Relaxed surfaces of La2Sn5 (Cmmm)

Miller indices refer to the conventional cell with roughly a = 4.6 Å, b = 35.8 Å, c = 4.7 Å. A slab's termination, or an adsorbate's site, needn't be the most stable one. Unless it was free, the lattice is the bulk crystal's, which may come from another functional.

A (010) slab with Sn4 beyond the crystal's formula (4 La and 14 Sn atoms), relaxed in r2SCAN+rVV10:
18
Lattice="4.6207 0 0 0 4.7043 0 0 0 37.1575" pbc="T T F"
Sn 0 0 8.491
Sn 2.31 2.352 8.488
Sn 0 2.352 10.677
La 2.31 0 11.312
Sn 0 0 13.674
Sn 2.31 2.352 13.665
Sn 0 2.352 16.012
La 2.31 0 16.136
Sn 0 0 18.579
Sn 2.31 2.352 18.579
La 2.31 0 21.021
Sn 0 2.352 21.146
Sn 0 0 23.484
Sn 2.31 2.352 23.493
La 2.31 0 25.846
Sn 0 2.352 26.481
Sn 0 0 28.667
Sn 2.31 2.352 28.669

A (010) slab with Sn16 beyond the crystal's formula (8 La and 36 Sn atoms), relaxed in r2SCAN+rVV10:
44
Lattice="6.5941 0 0 0.1182 6.593 0 0 0 43.5256" pbc="T T F"
Sn 6.451 0.152 8.019
Sn 3.21 3.447 8.018
Sn 2.104 1.22 9.729
Sn 4.326 5.671 9.727
Sn 5.438 2.397 9.75
Sn 0.984 4.497 9.752
Sn 1.604 1.731 12.536
Sn 4.895 1.862 12.534
Sn 1.531 5.039 12.534
Sn 4.821 5.17 12.537
La 6.449 0.152 15.011
La 3.211 3.449 15.009
Sn 3.151 0.151 15.491
Sn 6.507 3.448 15.488
Sn 1.53 1.801 17.634
Sn 4.828 1.799 17.618
Sn 1.587 5.092 17.619
Sn 4.89 5.093 17.633
La 6.447 0.151 20.023
La 3.21 3.447 20.024
Sn 3.151 0.15 20.797
Sn 6.506 3.449 20.796
Sn 1.53 1.8 22.729
Sn 4.887 5.093 22.73
La 4.827 1.798 23.502
La 1.589 5.095 23.502
Sn 3.15 0.149 25.891
Sn 6.446 0.15 25.907
Sn 3.211 3.449 25.907
Sn 6.502 3.45 25.892
Sn 1.53 1.797 28.034
Sn 4.886 5.094 28.038
La 4.826 1.797 28.516
La 1.589 5.093 28.515
Sn 6.382 0.086 30.992
Sn 3.078 0.218 30.989
Sn 6.574 3.372 30.989
Sn 3.268 3.506 30.991
Sn 2.58 0.723 33.798
Sn 0.477 2.864 33.797
Sn 3.815 4.042 33.773
Sn 5.954 6.144 33.775
Sn 4.823 1.798 35.508
Sn 1.585 5.091 35.507

A (010) slab with Sn3 beyond the crystal's formula (6 La and 18 Sn atoms), relaxed in r2SCAN+rVV10:
24
Lattice="4.6207 0 0 0 4.7043 0 0 0 43.5256" pbc="T T F"
Sn 2.31 0 7.564
Sn 0 2.352 7.566
Sn 2.31 2.352 9.778
La 0 0 10.386
Sn 2.31 0 12.737
Sn 0 2.352 12.726
La 0 0 15.178
Sn 2.31 2.352 15.283
Sn 2.31 0 17.65
Sn 0 2.352 17.666
La 0 0 20.021
Sn 2.31 2.352 20.786
Sn 0 2.352 22.74
La 2.31 0 23.505
Sn 0 0 25.875
Sn 2.31 2.352 25.859
Sn 0 2.352 28.243
La 2.31 0 28.348
Sn 0 0 30.789
Sn 2.31 2.352 30.799
La 2.31 0 33.14
Sn 0 2.352 33.747
Sn 0 0 35.961
Sn 2.31 2.352 35.96

A (010) slab with Sn4 beyond the crystal's formula (4 La and 14 Sn atoms), relaxed in r2SCAN+rVV10:
18
Lattice="4.6207 0 0 0 4.7043 0 0 0 38.8904" pbc="T T F"
Sn 0 2.352 8.337
Sn 0 0 10.31
Sn 2.31 2.352 10.329
La 2.31 0 12.908
Sn 0 2.352 13.153
Sn 0 0 15.358
Sn 2.31 2.352 15.367
La 2.31 0 17.716
Sn 0 2.352 18.465
Sn 2.31 2.352 20.426
La 0 0 21.174
Sn 2.31 0 23.532
Sn 0 2.352 23.523
Sn 2.31 2.352 25.737
La 0 0 25.982
Sn 2.31 0 28.58
Sn 0 2.352 28.562
Sn 2.31 2.352 30.554

A (010) slab with Sn6 beyond the crystal's formula (8 La and 26 Sn atoms), relaxed in r2SCAN+rVV10:
34
Lattice="6.5941 0 0 0.1182 6.593 0 0 0 38.8904" pbc="T T F"
Sn 1.673 1.654 8.605
Sn 3.444 3.393 10.396
Sn 6.565 3.386 10.411
Sn 3.496 6.511 10.412
Sn 6.614 6.507 10.396
Sn 1.674 1.652 12.742
La 4.971 1.653 12.983
La 1.733 4.949 12.983
Sn 5.029 4.95 13.099
Sn 0.02 0.025 15.356
Sn 3.284 0.014 15.368
Sn 0.076 3.28 15.368
Sn 3.331 3.277 15.356
La 4.975 1.651 17.707
La 1.735 4.945 17.707
Sn 5.037 4.942 18.439
Sn 1.673 1.653 18.48
Sn 3.42 6.588 20.41
Sn 6.65 3.3 20.452
La 3.358 3.296 21.184
La 0.119 6.591 21.184
Sn 1.691 1.635 23.523
Sn 4.955 1.623 23.535
Sn 1.763 4.965 23.535
Sn 5.018 4.962 23.523
Sn 0.064 3.291 25.792
La 3.361 3.293 25.907
La 0.122 6.588 25.907
Sn 3.419 6.589 26.148
Sn 1.598 1.73 28.478
Sn 5.073 1.735 28.494
Sn 1.649 4.848 28.494
Sn 5.123 4.855 28.479
Sn 3.421 6.587 30.285

A (010) slab with Sn5 beyond the crystal's formula (6 La and 20 Sn atoms), relaxed in r2SCAN+rVV10:
26
Lattice="4.6207 0 0 0 4.7043 0 0 0 49.7653" pbc="T T F"
Sn 0 2.352 8.921
Sn 0 0 10.88
Sn 2.31 2.352 10.905
La 2.31 0 13.463
Sn 0 2.352 13.609
Sn 0 0 15.887
Sn 2.31 2.352 15.889
La 2.31 0 18.291
Sn 0 2.352 18.625
Sn 0 0 20.801
Sn 2.31 2.352 20.82
La 2.31 0 23.165
Sn 0 2.352 23.895
Sn 2.31 2.352 25.87
La 0 0 26.6
Sn 0 2.352 28.945
Sn 2.31 0 28.964
Sn 2.31 2.352 31.14
La 0 0 31.475
Sn 2.31 0 33.879
Sn 0 2.352 33.876
Sn 2.31 2.352 36.156
La 0 0 36.303
Sn 2.31 0 38.886
Sn 0 2.352 38.86
Sn 2.31 2.352 40.844

A (010) slab with Sn2 beyond the crystal's formula (4 La and 12 Sn atoms), relaxed in r2SCAN+rVV10:
16
Lattice="4.6207 0 0 0 4.7043 0 0 0 33.6769" pbc="T T F"
Sn 0 0 7.639
Sn 2.31 2.352 7.66
Sn 0 2.352 9.922
La 2.31 0 10.43
Sn 0 0 12.746
Sn 2.31 2.352 12.764
La 2.31 0 15.103
Sn 0 2.352 15.839
Sn 2.31 2.352 17.837
La 0 0 18.573
Sn 2.31 0 20.931
Sn 0 2.352 20.913
La 0 0 23.247
Sn 2.31 2.352 23.755
Sn 2.31 0 26.038
Sn 0 2.352 26.017

A (010) slab with Sn3 beyond the crystal's formula (14 La and 38 Sn atoms), relaxed in r2SCAN+rVV10:
52
Lattice="6.5941 0 0 0.1182 6.593 0 0 0 46.8336" pbc="T T F"
Sn 3.316 1.564 7.578
Sn 3.388 5.046 7.577
La 0.003 0.008 8
Sn 0.066 3.303 8.094
Sn 1.795 1.759 10.197
Sn 4.882 1.796 10.179
Sn 1.833 4.805 10.18
Sn 4.92 4.841 10.191
La 0.002 0.001 12.487
La 3.358 3.3 12.707
Sn 3.299 0.003 13.422
Sn 0.061 3.298 13.409
Sn 1.666 1.638 15.356
Sn 5.049 4.957 15.357
La 4.976 1.65 16.122
La 1.739 4.946 16.123
Sn 0.001 0.001 18.505
Sn 3.299 0.001 18.487
Sn 0.06 3.298 18.485
Sn 3.358 3.298 18.509
Sn 1.68 1.649 20.807
Sn 5.034 4.945 20.805
La 4.976 1.649 20.977
La 1.737 4.945 20.977
Sn 0.001 0.001 23.414
Sn 3.297 0 23.415
Sn 0.059 3.296 23.419
Sn 3.356 3.296 23.42
La 4.974 1.646 25.857
La 1.737 4.944 25.857
Sn 1.677 1.647 26.027
Sn 5.035 4.944 26.028
Sn 3.356 3.295 28.328
Sn 6.652 3.295 28.347
Sn 3.415 6.591 28.348
Sn 6.712 6.591 28.324
La 4.974 1.646 30.711
La 1.736 4.943 30.711
Sn 1.69 1.658 31.477
Sn 5.02 4.931 31.477
Sn 6.652 3.294 33.412
Sn 3.413 6.591 33.424
La 6.709 6.591 34.127
La 3.357 3.295 34.347
Sn 1.561 1.538 36.636
Sn 5.148 5.049 36.643
Sn 5.069 1.5 36.656
Sn 1.641 5.085 36.652
Sn 3.406 6.588 38.739
La 3.354 3.291 38.833
Sn 0.039 1.735 39.256
Sn 6.677 4.845 39.256

A (010) slab with Sn5 beyond the crystal's formula (10 La and 30 Sn atoms), relaxed in r2SCAN+rVV10:
40
Lattice="6.5941 0 0 0.1182 6.593 0 0 0 43.5256" pbc="T T F"
Sn 1.602 3.29 9.968
Sn 5.11 3.273 9.97
La 0.12 6.584 10.427
Sn 3.298 0 10.522
Sn 4.84 1.749 12.607
Sn 1.784 1.762 12.614
Sn 1.871 4.828 12.601
Sn 4.926 4.816 12.608
La 6.71 6.588 14.956
La 3.356 3.291 15.186
Sn 0.059 3.292 15.46
Sn 3.412 6.588 15.509
Sn 5.005 1.62 17.642
Sn 1.709 4.969 17.645
Sn 1.65 1.622 17.658
Sn 5.061 4.963 17.657
La 6.593 -0.001 20.045
La 3.356 3.291 20.011
Sn 6.651 3.294 20.789
Sn 3.416 6.591 20.784
Sn 1.681 1.651 22.737
Sn 5.034 4.947 22.742
La 4.975 1.654 23.515
La 1.739 4.945 23.481
Sn 0.087 3.322 25.868
Sn 3.327 3.325 25.883
Sn 0.147 6.569 25.881
Sn 3.388 6.574 25.868
Sn 5.037 4.95 28.017
Sn 1.678 1.652 28.065
La 4.976 1.654 28.339
La 1.739 4.95 28.57
Sn 3.405 0.128 30.917
Sn 6.46 0.117 30.924
Sn 3.491 3.195 30.918
Sn 6.548 3.182 30.912
Sn 5.033 4.945 33.003
La 1.736 4.954 33.098
Sn 0.135 1.655 33.557
Sn 3.222 1.672 33.555

A (010) slab with Sn3 beyond the crystal's formula (10 La and 28 Sn atoms), relaxed in r2SCAN+rVV10:
38
Lattice="6.5941 0 0 0.1182 6.593 0 0 0 38.8904" pbc="T T F"
La 4.974 1.649 8.234
Sn 1.677 1.65 8.333
Sn 5.033 4.945 8.333
Sn 3.246 3.409 10.336
Sn 0.227 6.482 10.336
Sn 0.153 3.39 10.357
Sn 3.32 6.501 10.357
La 4.974 1.649 12.738
La 1.737 4.945 12.857
Sn 1.677 1.649 13.208
Sn 5.034 4.946 13.208
Sn 6.582 0.012 15.346
Sn 3.368 3.285 15.345
Sn 3.307 0.01 15.36
Sn 6.643 3.287 15.36
La 4.973 1.65 17.723
La 1.739 4.943 17.712
Sn 1.677 1.647 18.464
Sn 5.035 4.946 18.464
Sn 3.298 0.001 20.426
Sn 6.652 3.295 20.426
La 3.354 3.299 21.178
La 0.12 6.591 21.168
Sn 1.668 1.639 23.53
Sn 4.987 1.636 23.544
Sn 1.725 4.957 23.545
Sn 5.044 4.955 23.53
Sn 3.298 0 25.683
Sn 0.059 3.296 25.683
La 3.356 3.296 26.034
La 0.119 6.592 26.152
Sn 1.773 1.741 28.534
Sn 4.94 4.851 28.534
Sn 4.866 1.759 28.555
Sn 1.848 4.832 28.554
Sn 0.06 3.296 30.557
Sn 3.416 6.592 30.557
La 0.001 -0.001 30.656
